Relaxed point defects in ZnMg2O3 (Cmc21)

Each is one defect in a periodic cell, named by the atoms that it adds and removes. Nearby atoms may have rearranged, and its site needn't be the most stable one. Unless it was free, the lattice is the bulk crystal's, which may come from another functional.

One O vacancy (Mg24O35Zn12, charge +2), relaxed in r2SCAN:
71
Lattice="9.7817 0 0 0 0 10.2613 4.8909 -8.4682 5.1306" pbc="T T T"
O 4.87 -0.95 1.985
O 1.639 -0.934 1.972
O 8.155 -0.931 1.973
Mg 6.519 -1.785 2.539
Mg 3.244 -1.872 2.577
Zn 9.795 -1.876 2.571
Mg 6.514 -3.778 4.442
O 8.165 -4.737 4.524
O 3.249 -1.894 4.546
O 6.525 -1.866 4.534
O 4.864 -4.724 4.556
O 11.431 -4.718 4.568
O 9.771 -1.875 4.559
Zn 4.891 -6.617 5.107
Mg 8.158 -6.605 5.129
Mg 11.416 -6.601 5.128
Mg 3.267 -3.76 5.126
Zn 9.785 -3.76 5.103
Mg 1.622 -0.956 5.128
Zn 4.872 -0.932 5.108
Mg 8.153 -0.945 5.132
O 4.892 -6.601 7.121
O 8.138 -6.587 7.107
O 11.431 -6.566 7.109
O 9.762 -3.753 7.112
O 3.264 -3.737 7.109
O 1.635 -0.932 7.101
O 4.865 -0.93 7.108
O 8.14 -0.918 7.111
Mg 13.03 -7.553 7.7
Mg 6.523 -7.546 7.692
Zn 9.807 -7.548 7.688
Mg 11.402 -4.681 7.661
Mg 3.248 -1.854 7.698
Zn 9.793 -1.857 7.698
Zn 4.548 -4.904 7.856
Mg 8.438 -4.878 7.858
Mg 6.499 -1.5 7.855
O 11.428 -4.716 9.632
O 6.535 -7.549 9.658
O 9.777 -7.499 9.673
O 13.037 -7.53 9.67
O 4.913 -4.678 9.719
O 8.116 -4.711 9.738
O 3.246 -1.895 9.663
O 6.541 -1.928 9.722
O 9.79 -1.885 9.678
Zn 4.91 -6.641 10.265
Mg 8.136 -6.633 10.288
Mg 11.413 -6.586 10.257
Mg 3.233 -3.748 10.278
Zn 9.826 -3.748 10.282
Mg 8.193 -0.953 10.283
Mg 1.629 -0.95 10.266
Zn 4.847 -0.943 10.274
Mg 6.52 -3.772 10.404
O 4.914 -6.6 12.24
O 8.128 -6.595 12.24
O 11.434 -6.578 12.239
O 3.23 -3.745 12.237
O 9.814 -3.769 12.251
O 6.535 -3.754 12.449
Mg 6.522 -7.54 12.844
Zn 9.773 -7.48 12.818
Mg 13.072 -7.492 12.822
Zn 4.787 -4.75 12.791
Mg 8.242 -4.746 12.792
Mg 11.416 -4.706 12.856
O 13.027 -7.56 14.793
O 6.536 -7.542 14.814
O 9.792 -7.537 14.808

One O vacancy (Mg48O71Zn24), relaxed in r2SCAN:
143
Lattice="0 -11.291 5.1306 9.7817 5.6455 5.1306 -9.7817 5.6455 5.1306" pbc="T T T"
O 0 -3.773 1.993
O -1.642 -0.921 1.989
O 1.641 -0.921 1.989
O -3.271 1.897 1.985
O 3.27 1.898 1.985
Zn 0 -1.883 2.564
Mg -1.673 0.948 2.557
Mg 1.673 0.947 2.557
O -3.246 -1.896 4.547
O 3.246 -1.896 4.547
O -1.641 0.93 4.52
O 1.641 0.93 4.521
O -3.252 3.749 4.544
O 0 3.737 4.479
O 3.252 3.749 4.544
O 0 -7.535 4.563
O -1.644 -4.72 4.553
O 1.644 -4.721 4.553
O 0 -1.874 4.556
O -4.896 0.946 4.56
O 4.896 0.946 4.56
O -6.542 3.757 4.557
O 6.542 3.757 4.557
Mg -1.621 -6.599 5.146
Mg 1.62 -6.599 5.146
Mg -3.263 -3.773 5.142
Zn 0 -3.771 5.128
Mg 3.263 -3.773 5.142
Zn -4.894 -0.951 5.125
Zn 4.894 -0.951 5.124
Mg -1.628 -0.948 5.133
Mg 1.628 -0.948 5.133
Mg -6.525 1.876 5.137
Mg -3.267 1.875 5.131
Zn 0 1.878 5.125
Mg 3.266 1.875 5.131
Mg 6.525 1.876 5.137
Mg -8.162 4.711 5.14
Zn -4.89 4.701 5.124
Mg -1.612 4.682 5.101
Mg 1.612 4.682 5.101
Zn 4.89 4.701 5.124
Mg 8.162 4.711 5.14
Zn -0.001 -9.357 5.423
O -4.894 -6.592 7.126
O -1.62 -6.605 7.122
O 1.62 -6.606 7.122
O 4.895 -6.591 7.126
O -6.548 -3.752 7.135
O -3.239 -3.761 7.119
O 0 -3.769 7.125
O 3.239 -3.762 7.119
O 6.548 -3.752 7.135
O -4.886 -0.954 7.125
O 4.886 -0.954 7.125
O -8.139 -0.932 7.116
O -1.643 -0.929 7.106
O 1.643 -0.929 7.106
O 8.139 -0.931 7.116
O -6.537 1.89 7.114
O -3.243 1.888 7.104
O 0 1.865 7.114
O 3.243 1.888 7.104
O 6.536 1.89 7.114
O -4.888 4.693 7.125
O -1.637 4.707 7.087
O 1.637 4.707 7.087
O 4.888 4.693 7.125
O -3.236 7.544 7.113
O 0 7.523 7.123
O 3.235 7.544 7.113
Zn 0 -7.757 7.572
Mg -3.262 -7.515 7.7
Mg 3.263 -7.515 7.699
Zn -4.893 -4.696 7.694
Mg -1.614 -4.723 7.699
Mg 1.614 -4.723 7.699
Zn 4.893 -4.696 7.694
Mg -6.519 -1.872 7.71
Mg -3.255 -1.882 7.708
Zn 0 -1.876 7.697
Mg 3.255 -1.882 7.708
Mg 6.519 -1.872 7.71
Mg -8.155 0.942 7.708
Zn -4.887 0.944 7.693
Mg -1.629 0.942 7.707
Mg 1.629 0.942 7.707
Zn 4.887 0.944 7.693
Mg 8.155 0.942 7.708
Mg -6.515 3.764 7.702
Mg -3.256 3.764 7.695
Zn 0 3.763 7.688
Mg 3.256 3.764 7.695
Mg 6.515 3.765 7.703
Zn -4.87 6.588 7.693
Mg -1.622 6.582 7.692
Mg 1.622 6.582 7.692
Zn 4.87 6.588 7.693
O -8.179 -4.681 9.749
O -4.893 -4.693 9.694
O -1.64 -4.723 9.676
O 1.64 -4.723 9.676
O 4.893 -4.693 9.694
O 8.179 -4.681 9.749
O -6.532 -1.885 9.683
O -3.238 -1.892 9.686
O 0 -1.867 9.7
O 3.238 -1.891 9.686
O 6.532 -1.885 9.683
O -1.644 0.93 9.677
O 1.643 0.93 9.677
O -4.885 0.954 9.693
O 4.885 0.954 9.693
O -3.242 3.748 9.675
O 3.242 3.748 9.675
O 0 3.769 9.681
O -1.642 6.568 9.671
O 1.642 6.568 9.671
O 0 9.415 9.7
Mg -6.519 -3.759 10.27
Mg -3.256 -3.772 10.266
Zn 0 -3.767 10.254
Mg 3.256 -3.772 10.266
Mg 6.518 -3.759 10.27
Zn -4.886 -0.943 10.256
Mg -1.626 -0.937 10.289
Mg 1.626 -0.937 10.289
Zn 4.886 -0.944 10.256
Mg -3.255 1.875 10.284
Zn 0 1.874 10.259
Mg 3.255 1.875 10.284
Mg -1.625 4.695 10.272
Mg 1.624 4.695 10.272
Zn 0 7.517 10.253
O 0 1.875 12.246
O -1.64 -0.909 12.271
O 1.64 -0.909 12.271
Mg -3.258 -1.871 12.84
Zn 0 -1.876 12.83
Mg 3.259 -1.871 12.84
Zn 0 3.756 12.84
Mg -1.606 0.966 12.888
Mg 1.606 0.966 12.888

One O vacancy (Mg48O71Zn24, charge +1, atomic moments summing to 0.4 μB), relaxed in r2SCAN:
143
Lattice="0 -11.291 5.1306 9.7817 5.6455 5.1306 -9.7817 5.6455 5.1306" pbc="T T T"
O 0 -3.77 1.994
O -1.641 -0.932 1.972
O 1.641 -0.931 1.972
O -3.263 1.906 1.968
O 3.263 1.906 1.968
Zn 0 -1.892 2.57
Mg -1.76 0.886 2.595
Mg 1.761 0.886 2.595
O -1.645 -4.708 4.548
O 1.645 -4.708 4.548
O -3.24 -1.887 4.541
O 3.24 -1.887 4.54
O -1.64 0.933 4.528
O 1.64 0.933 4.528
O -6.532 3.751 4.548
O -3.244 3.751 4.547
O 0 3.751 4.527
O 3.244 3.751 4.547
O 6.532 3.752 4.548
O 0 -7.514 4.576
O 0 -1.866 4.558
O -4.881 0.953 4.553
O 4.881 0.953 4.553
Zn 0 -9.396 5.017
Mg -1.642 -6.579 5.122
Mg 1.643 -6.579 5.122
Mg -3.267 -3.762 5.137
Zn 0 -3.764 5.125
Mg 3.267 -3.761 5.137
Zn -4.888 -0.944 5.125
Zn 4.887 -0.944 5.125
Mg -6.515 1.872 5.135
Zn 0 1.864 5.144
Mg 6.515 1.872 5.135
Mg -8.154 4.683 5.125
Zn -4.889 4.7 5.125
Mg -1.632 4.697 5.143
Mg 1.632 4.698 5.144
Zn 4.889 4.7 5.125
Mg 8.154 4.682 5.125
Mg -1.627 -0.952 5.151
Mg 1.627 -0.951 5.151
Mg -3.267 1.884 5.155
Mg 3.267 1.884 5.155
O -4.892 -6.59 7.126
O -1.643 -6.583 7.105
O 1.644 -6.582 7.104
O 4.893 -6.59 7.126
O 0 -3.769 7.122
O -6.535 -3.749 7.128
O -3.244 -3.746 7.113
O 3.245 -3.746 7.113
O 6.536 -3.749 7.128
O -8.137 -0.926 7.123
O -4.886 -0.945 7.122
O -1.643 -0.922 7.119
O 1.643 -0.922 7.119
O 4.886 -0.945 7.122
O 8.137 -0.927 7.123
O -6.531 1.889 7.11
O -3.239 1.895 7.121
O 0 1.872 7.123
O 3.239 1.895 7.121
O 6.531 1.889 7.11
O -4.891 4.696 7.124
O -1.639 4.712 7.112
O 1.639 4.712 7.113
O 4.891 4.696 7.124
O -3.238 7.539 7.112
O 0 7.518 7.121
O 3.238 7.538 7.112
Mg -3.276 -7.514 7.708
Mg 3.276 -7.514 7.708
Zn 0 -7.424 7.703
Zn -4.886 -4.694 7.69
Mg -1.63 -4.684 7.7
Mg 1.63 -4.684 7.701
Zn 4.887 -4.694 7.69
Mg -6.511 -1.869 7.699
Mg -3.262 -1.87 7.709
Zn 0 -1.871 7.699
Mg 3.262 -1.871 7.709
Mg 6.512 -1.869 7.7
Zn -4.885 0.946 7.696
Mg -1.627 0.948 7.727
Mg 1.627 0.948 7.727
Zn 4.885 0.946 7.696
Mg -8.151 0.951 7.701
Mg 8.151 0.951 7.701
Mg -6.509 3.754 7.699
Mg -3.259 3.77 7.713
Zn 0 3.768 7.71
Mg 3.26 3.77 7.712
Mg 6.509 3.754 7.699
Zn -4.863 6.587 7.692
Mg -1.621 6.589 7.706
Mg 1.622 6.589 7.706
Zn 4.863 6.587 7.692
O -8.147 -4.705 9.713
O -4.886 -4.697 9.689
O -1.641 -4.726 9.671
O 1.641 -4.726 9.672
O 4.886 -4.697 9.689
O 8.147 -4.705 9.712
O -6.53 -1.885 9.676
O -3.243 -1.893 9.684
O 0 -1.875 9.696
O 3.243 -1.893 9.684
O 6.53 -1.884 9.676
O -1.642 0.932 9.701
O 1.642 0.932 9.701
O -4.889 0.954 9.692
O 4.889 0.953 9.693
O -3.249 3.755 9.688
O 0 3.768 9.705
O 3.249 3.755 9.687
O -1.646 6.574 9.681
O 1.645 6.574 9.681
O 0 9.414 9.69
Mg -6.498 -3.753 10.254
Mg -3.255 -3.77 10.267
Zn 0 -3.77 10.255
Mg 3.255 -3.77 10.267
Mg 6.498 -3.753 10.254
Zn -4.882 -0.939 10.257
Mg -1.626 -0.948 10.28
Mg 1.626 -0.948 10.28
Zn 4.882 -0.94 10.257
Mg -3.264 1.88 10.279
Zn 0 1.876 10.278
Mg 3.264 1.88 10.279
Mg -1.629 4.7 10.275
Mg 1.629 4.7 10.274
Zn 0 7.516 10.255
O -1.644 -0.925 12.26
O 1.645 -0.925 12.26
O 0 1.877 12.294
Mg -3.263 -1.878 12.832
Zn 0 -1.883 12.82
Mg 3.264 -1.878 12.832
Mg -1.636 0.945 12.832
Mg 1.636 0.946 12.832
Zn 0 3.785 12.806
